Relaxed surfaces of B3NNa (P-3m1)

Miller indices refer to the conventional cell with roughly a = 4.3 Å, c = 6.0 Å. A slab's termination, or an adsorbate's site, needn't be the most stable one. Unless it was free, the lattice is the bulk crystal's, which may come from another functional.

A (0001) slab (18 B, 6 N and 6 Na atoms), relaxed in r2SCAN with the first 12 atoms held:
30
Lattice="4.2208 0 0 -2.1104 3.6554 0 0 0 31.2543" pbc="T T F"
Na 2.11 1.218 11.857
Na 0 2.437 13.404
N 2.11 1.218 14.341
B 0.868 0.501 14.905
B 3.352 0.501 14.905
B 2.11 2.653 14.905
B 0 1.003 16.35
B -1.242 3.154 16.35
B 1.242 3.154 16.35
N 0 2.437 16.914
Na 2.11 1.218 17.851
Na 0 2.437 19.397
Na 0 2.437 7.421
N 2.11 1.218 8.36
B 0.87 0.502 8.909
B 3.351 0.502 8.909
B 2.11 2.651 8.909
B 0 1.003 10.356
B -1.242 3.154 10.356
B 1.242 3.154 10.356
N 0 2.437 10.914
N 2.11 1.218 20.341
B 0.868 0.501 20.899
B 3.353 0.501 20.899
B 2.11 2.653 20.899
B 0 1.005 22.345
B -1.24 3.153 22.345
B 1.24 3.153 22.345
N 0 2.437 22.894
Na 2.11 1.218 23.833
